Relaxed structures from a DFT study of BH2 adsorbed on Ir(111) precovered with 21.3 B per nm²

They can include metastable forms and reference structures, such as a clean host or a free molecule. Learned potentials proposed many of the starting structures, and made any amorphous part.

A slab (B23H2Ir96), relaxed in rev-vdW-DF2 with the first 64 atoms held:
121
Lattice="10.9144 0 0 -5.4572 9.4522 0 0 0 27.5" pbc="T T F"
Ir 1.364 0.788 6
Ir 4.093 0.788 6
Ir 6.822 0.788 6
Ir 9.55 0.788 6
Ir 0 3.151 6
Ir 2.729 3.151 6
Ir 5.457 3.151 6
Ir 8.186 3.151 6
Ir -1.364 5.514 6
Ir 1.364 5.514 6
Ir 4.093 5.514 6
Ir 6.822 5.514 6
Ir -2.729 7.877 6
Ir 0 7.877 6
Ir 2.729 7.877 6
Ir 5.457 7.877 6
Ir 0 0 8.228
Ir 2.729 0 8.228
Ir 5.457 0 8.228
Ir 8.186 0 8.228
Ir -1.364 2.363 8.228
Ir 1.364 2.363 8.228
Ir 4.093 2.363 8.228
Ir 6.822 2.363 8.228
Ir -2.729 4.726 8.228
Ir 0 4.726 8.228
Ir 2.729 4.726 8.228
Ir 5.457 4.726 8.228
Ir -4.093 7.089 8.228
Ir -1.364 7.089 8.228
Ir 1.364 7.089 8.228
Ir 4.093 7.089 8.228
Ir 0 1.575 10.456
Ir 2.729 1.575 10.456
Ir 5.457 1.575 10.456
Ir 8.186 1.575 10.456
Ir -1.364 3.938 10.456
Ir 1.364 3.938 10.456
Ir 4.093 3.938 10.456
Ir 6.822 3.938 10.456
Ir -2.729 6.301 10.456
Ir 0 6.301 10.456
Ir 2.729 6.301 10.456
Ir 5.457 6.301 10.456
Ir -4.093 8.665 10.456
Ir -1.364 8.665 10.456
Ir 1.364 8.665 10.456
Ir 4.093 8.665 10.456
Ir 1.364 0.788 12.684
Ir 4.093 0.788 12.684
Ir 6.822 0.788 12.684
Ir 9.55 0.788 12.684
Ir 0 3.151 12.684
Ir 2.729 3.151 12.684
Ir 5.457 3.151 12.684
Ir 8.186 3.151 12.684
Ir -1.364 5.514 12.684
Ir 1.364 5.514 12.684
Ir 4.093 5.514 12.684
Ir 6.822 5.514 12.684
Ir -2.729 7.877 12.684
Ir 0 7.877 12.684
Ir 2.729 7.877 12.684
Ir 5.457 7.877 12.684
Ir -0.002 4.748 14.842
Ir 5.465 0.004 14.892
Ir -1.35 2.368 14.892
Ir 1.358 2.362 14.882
Ir 4.113 2.376 14.903
Ir 6.827 2.368 14.909
Ir 2.72 4.717 14.935
Ir 5.453 4.744 14.889
Ir 8.177 4.702 14.883
Ir -1.376 7.086 14.887
Ir 1.372 7.099 14.914
Ir 6.82 7.072 14.888
Ir -2.732 9.448 14.884
Ir 2.741 9.443 14.941
Ir 5.462 9.431 14.934
Ir 4.082 7.077 14.988
B 8.205 3.629 16.654
Ir 5.485 1.535 17.14
Ir 1.093 3.893 17.108
Ir -2.68 6.165 17.064
Ir -0.052 6.311 17.105
Ir -1.346 8.654 17.088
Ir 0.077 1.494 17.15
Ir 2.763 1.687 17.184
Ir 4.308 3.869 17.177
Ir 5.46 6.259 17.209
Ir 8.256 1.545 17.252
Ir 2.777 6.204 17.336
Ir -4.042 8.624 17.256
Ir 1.385 8.627 17.275
Ir 4.142 8.613 17.291
Ir -1.336 3.744 18.343
B 2.625 3.36 18.37
Ir 6.849 3.709 18.361
B -3.944 6.947 18.506
B 2.856 0.149 18.563
B 1.272 6.82 18.676
B 5.724 0.353 18.938
B 6.77 1.717 18.89
B 9.781 1.788 18.856
B 1.808 4.901 18.913
B 10.704 0.244 18.974
B 3.438 4.766 19.009
B 0.18 5.17 19.033
B 8.927 0.266 19.073
B 5.017 4.855 19.051
B -2.906 5.506 19.163
B 6.362 5.626 19.335
B -0.434 7.024 19.251
B -1.067 8.698 19.32
B -4.094 9.155 19.41
B 7.333 0.054 19.54
B -1.346 5.604 19.526
B 0.747 8.27 19.525
B -2.556 9.23 20.224
H -3.566 8.332 20.387
H 2.993 0.424 21.229

A slab (B23H2Ir96), relaxed in rev-vdW-DF2 with the first 64 atoms held:
121
Lattice="10.9144 0 0 -5.4572 9.4522 0 0 0 27.5" pbc="T T F"
Ir 1.364 0.788 6
Ir 4.093 0.788 6
Ir 6.822 0.788 6
Ir 9.55 0.788 6
Ir 0 3.151 6
Ir 2.729 3.151 6
Ir 5.457 3.151 6
Ir 8.186 3.151 6
Ir -1.364 5.514 6
Ir 1.364 5.514 6
Ir 4.093 5.514 6
Ir 6.822 5.514 6
Ir -2.729 7.877 6
Ir 0 7.877 6
Ir 2.729 7.877 6
Ir 5.457 7.877 6
Ir 0 0 8.228
Ir 2.729 0 8.228
Ir 5.457 0 8.228
Ir 8.186 0 8.228
Ir -1.364 2.363 8.228
Ir 1.364 2.363 8.228
Ir 4.093 2.363 8.228
Ir 6.822 2.363 8.228
Ir -2.729 4.726 8.228
Ir 0 4.726 8.228
Ir 2.729 4.726 8.228
Ir 5.457 4.726 8.228
Ir -4.093 7.089 8.228
Ir -1.364 7.089 8.228
Ir 1.364 7.089 8.228
Ir 4.093 7.089 8.228
Ir 0 1.575 10.456
Ir 2.729 1.575 10.456
Ir 5.457 1.575 10.456
Ir 8.186 1.575 10.456
Ir -1.364 3.938 10.456
Ir 1.364 3.938 10.456
Ir 4.093 3.938 10.456
Ir 6.822 3.938 10.456
Ir -2.729 6.301 10.456
Ir 0 6.301 10.456
Ir 2.729 6.301 10.456
Ir 5.457 6.301 10.456
Ir -4.093 8.665 10.456
Ir -1.364 8.665 10.456
Ir 1.364 8.665 10.456
Ir 4.093 8.665 10.456
Ir 1.364 0.788 12.684
Ir 4.093 0.788 12.684
Ir 6.822 0.788 12.684
Ir 9.55 0.788 12.684
Ir 0 3.151 12.684
Ir 2.729 3.151 12.684
Ir 5.457 3.151 12.684
Ir 8.186 3.151 12.684
Ir -1.364 5.514 12.684
Ir 1.364 5.514 12.684
Ir 4.093 5.514 12.684
Ir 6.822 5.514 12.684
Ir -2.729 7.877 12.684
Ir 0 7.877 12.684
Ir 2.729 7.877 12.684
Ir 5.457 7.877 12.684
Ir 2.726 0.002 14.886
Ir 5.467 0.008 14.887
Ir -1.345 2.376 14.881
Ir 1.36 2.372 14.887
Ir 4.089 2.365 14.936
Ir 6.821 2.379 14.904
Ir 0.001 4.744 14.852
Ir 2.725 4.718 14.916
Ir 5.449 4.739 14.886
Ir 8.179 4.718 14.877
Ir -1.37 7.083 14.885
Ir 1.376 7.103 14.908
Ir 6.816 7.065 14.87
Ir 2.74 9.45 14.944
Ir 5.462 9.435 14.927
Ir 4.082 7.085 15
B 8.199 3.668 16.638
Ir 0.093 1.488 17.137
Ir 5.469 1.519 17.135
Ir 1.178 3.888 17.112
Ir -2.675 6.167 17.091
Ir -0.029 6.308 17.093
Ir -1.341 8.648 17.059
Ir 8.254 1.586 17.214
Ir 4.223 3.868 17.171
Ir 5.469 6.264 17.178
Ir -4 8.589 17.226
Ir 1.4 8.642 17.255
Ir 4.158 8.633 17.319
Ir 2.765 1.606 17.437
Ir 2.782 6.233 17.353
Ir -1.292 3.839 18.286
Ir 6.898 3.764 18.368
B 2.645 3.407 18.482
B -3.976 6.936 18.505
B 1.281 6.784 18.717
B 9.707 1.91 18.805
B 5.111 4.795 18.81
B -2.452 9.406 18.841
B 1.36 0.398 18.944
B 5.758 0.395 18.934
B 6.776 1.774 18.871
B 1.807 4.931 18.919
B 10.627 0.415 19
B 8.92 0.339 19.062
B 3.468 4.871 19.085
B 0.171 5.275 19.081
B -2.977 5.589 19.232
B -0.969 8.678 19.245
B -0.382 7.032 19.278
B 7.347 0.11 19.543
B -1.395 5.647 19.524
B 6.274 5.702 19.501
B 0.783 8.309 19.494
B 4.667 5.475 20.339
H 4.245 6.599 20.479
H 4.735 4.729 21.287
